Relaxed structures: P-3m1 MgCl2(0001) on P42/mnm CoF2(100)

5 cells of MgCl2(0001) on 4 of CoF2(100), with [1-100] along [001]; the film is strained by +2.5% and +1.6% in the plane and −1.2% along its normal. The learned potential PET-MAD placed the film on the substrate, for up to three pairs of terminations. DFT then relaxed up to 6 Å on each side of the interface, with the rest of the substrate held and the rest of the film rigid, and the same atoms of each slab alone.

The interface (40 Cl, 32 Co, 64 F and 20 Mg atoms), relaxed in r2SCAN+rVV10:
156
Lattice="-6.3578 0 0 -3.1789 -9.2633 0 0 0 56" pbc="T T F"
F -6.36 -7.568 7.589
F -3.182 -7.568 7.589
F -6.36 -2.936 7.589
F -3.182 -2.936 7.589
Co -7.949 -6.991 8.545
Co -4.77 -6.991 8.545
Co -4.77 -2.359 8.545
Co -1.591 -2.359 8.545
F -6.358 -5.931 9.421
F -3.179 -5.931 9.421
F -6.358 -1.3 9.421
F -3.179 -1.3 9.421
F -7.948 -8.301 10.041
F -4.769 -8.301 10.041
F -4.769 -3.67 10.041
F -1.59 -3.67 10.041
Co -6.358 -9.261 10.922
Co -3.18 -9.261 10.922
Co -6.358 -4.629 10.922
Co -3.179 -4.629 10.922
F -7.948 -5.559 11.821
F -4.77 -5.559 11.821
F -4.77 -0.928 11.821
F -1.591 -0.928 11.821
F -6.358 -7.87 12.357
F -3.179 -7.87 12.357
F -6.358 -3.239 12.357
F -3.179 -3.239 12.357
Co -7.947 -6.947 13.263
Co -4.768 -6.947 13.263
Co -4.768 -2.316 13.263
Co -1.589 -2.316 13.263
F -6.358 -6.037 14.173
F -3.179 -6.037 14.173
F -6.358 -1.405 14.173
F -3.179 -1.405 14.173
F -7.947 -8.353 14.668
F -4.768 -8.353 14.668
F -4.768 -3.721 14.668
F -1.589 -3.721 14.668
Co -6.358 -4.632 15.578
Co -3.179 -4.632 15.578
Co -3.179 0 15.578
Co 0 0 15.578
F -7.947 -5.542 16.489
F -4.768 -5.542 16.489
F -4.768 -0.91 16.489
F -1.589 -0.91 16.489
F -6.358 -7.858 16.984
F -3.179 -7.858 16.984
F -6.358 -3.226 16.984
F -3.179 -3.226 16.984
Co -7.947 -6.947 17.894
Co -4.768 -6.947 17.894
Co -4.768 -2.316 17.894
Co -1.589 -2.316 17.894
F -6.358 -6.037 18.805
F -3.179 -6.037 18.805
F -6.358 -1.405 18.805
F -3.179 -1.405 18.805
F -7.947 -8.353 19.3
F -4.768 -8.353 19.3
F -4.768 -3.721 19.3
F -1.589 -3.721 19.3
Co -6.358 -4.632 20.21
Co -3.179 -4.632 20.21
Co -3.179 0 20.21
Co 0 0 20.21
F -7.949 -5.556 21.112
F -4.769 -5.556 21.111
F -4.769 -0.925 21.108
F -1.59 -0.923 21.108
F -6.367 -7.88 21.661
F -3.185 -7.876 21.656
F -3.176 -3.251 21.658
F -6.356 -3.246 21.656
Co -4.766 -2.308 22.549
Co -1.589 -2.306 22.55
Co -7.955 -6.939 22.555
Co -4.776 -6.941 22.552
F -6.364 -5.981 23.424
F -3.19 -5.977 23.415
F -6.356 -1.345 23.417
F -3.179 -1.34 23.418
F -7.96 -8.236 24.069
F -4.772 -8.236 24.065
F -4.779 -3.608 24.055
F -1.589 -3.606 24.06
Co -6.366 -4.668 24.935
Co -3.188 -4.654 24.917
Co -6.37 -0.039 24.928
Co -3.192 -0.023 24.929
F -7.966 -5.306 25.85
F -4.769 -5.286 25.864
F -4.776 -0.682 25.85
F -1.61 -0.67 25.854
Cl -6.396 -8.378 28.365
Cl -3.22 -6.559 28.387
Cl -6.402 -4.658 28.419
Cl -3.212 -2.841 28.359
Cl -6.405 -0.986 28.436
Mg -7.466 -6.536 29.733
Mg -4.277 -4.686 29.726
Mg -4.283 -0.983 29.722
Mg -4.279 -8.388 29.754
Mg -1.104 -2.828 29.771
Cl -8.507 -8.388 31.084
Cl -5.344 -6.537 31.075
Cl -2.172 -4.687 31.082
Cl -5.321 -2.835 31.09
Cl -2.182 -0.977 31.083
Cl -4.289 -8.4 34.177
Cl -7.468 -6.548 34.177
Cl -4.289 -4.695 34.177
Cl -1.11 -2.842 34.177
Cl -4.289 -0.99 34.177
Mg -8.527 -8.401 35.516
Mg -5.348 -6.548 35.516
Mg -2.169 -4.696 35.516
Mg -5.348 -2.843 35.516
Mg -2.169 -0.99 35.516
Cl -6.408 -8.401 36.854
Cl -3.229 -6.548 36.854
Cl -6.408 -4.696 36.854
Cl -3.229 -2.843 36.854
Cl -6.408 -0.991 36.854
Cl -4.289 -8.4 39.953
Cl -7.468 -6.548 39.953
Cl -4.289 -4.695 39.953
Cl -1.11 -2.842 39.953
Cl -4.289 -0.99 39.953
Mg -8.527 -8.401 41.292
Mg -5.348 -6.548 41.292
Mg -2.169 -4.696 41.292
Mg -5.348 -2.843 41.292
Mg -2.169 -0.99 41.292
Cl -6.408 -8.401 42.63
Cl -3.229 -6.548 42.63
Cl -6.408 -4.696 42.63
Cl -3.229 -2.843 42.63
Cl -6.408 -0.991 42.63
Cl -4.285 -8.402 45.714
Cl -7.464 -6.549 45.714
Cl -4.285 -4.697 45.714
Cl -1.106 -2.844 45.714
Cl -4.285 -0.991 45.714
Mg -8.524 -8.403 47.052
Mg -5.346 -6.55 47.052
Mg -2.167 -4.697 47.052
Mg -5.346 -2.845 47.052
Mg -2.167 -0.992 47.052
Cl -6.402 -8.402 48.402
Cl -3.223 -6.549 48.402
Cl -6.402 -4.696 48.402
Cl -3.223 -2.844 48.402
Cl -6.402 -0.991 48.402

The strained slab of P-3m1 MgCl2(0001) alone (40 Cl and 20 Mg atoms), relaxed in r2SCAN+rVV10:
60
Lattice="-6.3578 0 0 -3.1789 -9.2633 0 0 0 33.6" pbc="T T F"
Cl -6.395 -8.403 6.786
Cl -3.217 -6.551 6.787
Cl -6.394 -4.698 6.786
Cl -3.215 -2.846 6.785
Cl -6.392 -0.994 6.786
Mg -4.276 -8.404 8.135
Mg -7.456 -6.548 8.136
Mg -4.277 -4.695 8.134
Mg -1.095 -2.844 8.136
Mg -4.274 -0.992 8.133
Cl -8.511 -8.404 9.47
Cl -5.333 -6.553 9.469
Cl -2.156 -4.697 9.471
Cl -5.331 -2.845 9.473
Cl -2.155 -0.995 9.472
Cl -4.287 -8.403 12.591
Cl -7.465 -6.551 12.591
Cl -4.287 -4.698 12.591
Cl -1.108 -2.845 12.591
Cl -4.287 -0.993 12.591
Mg -8.524 -8.404 13.93
Mg -5.345 -6.551 13.93
Mg -2.167 -4.698 13.93
Mg -5.345 -2.846 13.93
Mg -2.167 -0.993 13.93
Cl -6.405 -8.404 15.267
Cl -3.226 -6.551 15.267
Cl -6.405 -4.699 15.267
Cl -3.226 -2.846 15.267
Cl -6.405 -0.993 15.267
Cl -4.287 -8.403 18.367
Cl -7.465 -6.551 18.367
Cl -4.287 -4.698 18.367
Cl -1.108 -2.845 18.367
Cl -4.287 -0.993 18.367
Mg -8.524 -8.404 19.706
Mg -5.345 -6.551 19.706
Mg -2.167 -4.698 19.706
Mg -5.345 -2.846 19.706
Mg -2.167 -0.993 19.706
Cl -6.405 -8.404 21.043
Cl -3.226 -6.551 21.043
Cl -6.405 -4.699 21.043
Cl -3.226 -2.846 21.043
Cl -6.405 -0.993 21.043
Cl -4.282 -8.405 24.128
Cl -7.461 -6.552 24.128
Cl -4.282 -4.699 24.128
Cl -1.103 -2.847 24.128
Cl -4.282 -0.994 24.128
Mg -8.522 -8.405 25.466
Mg -5.343 -6.553 25.466
Mg -2.164 -4.7 25.466
Mg -5.343 -2.847 25.466
Mg -2.164 -0.995 25.466
Cl -6.4 -8.405 26.815
Cl -3.221 -6.552 26.815
Cl -6.4 -4.699 26.815
Cl -3.221 -2.847 26.815
Cl -6.4 -0.994 26.815
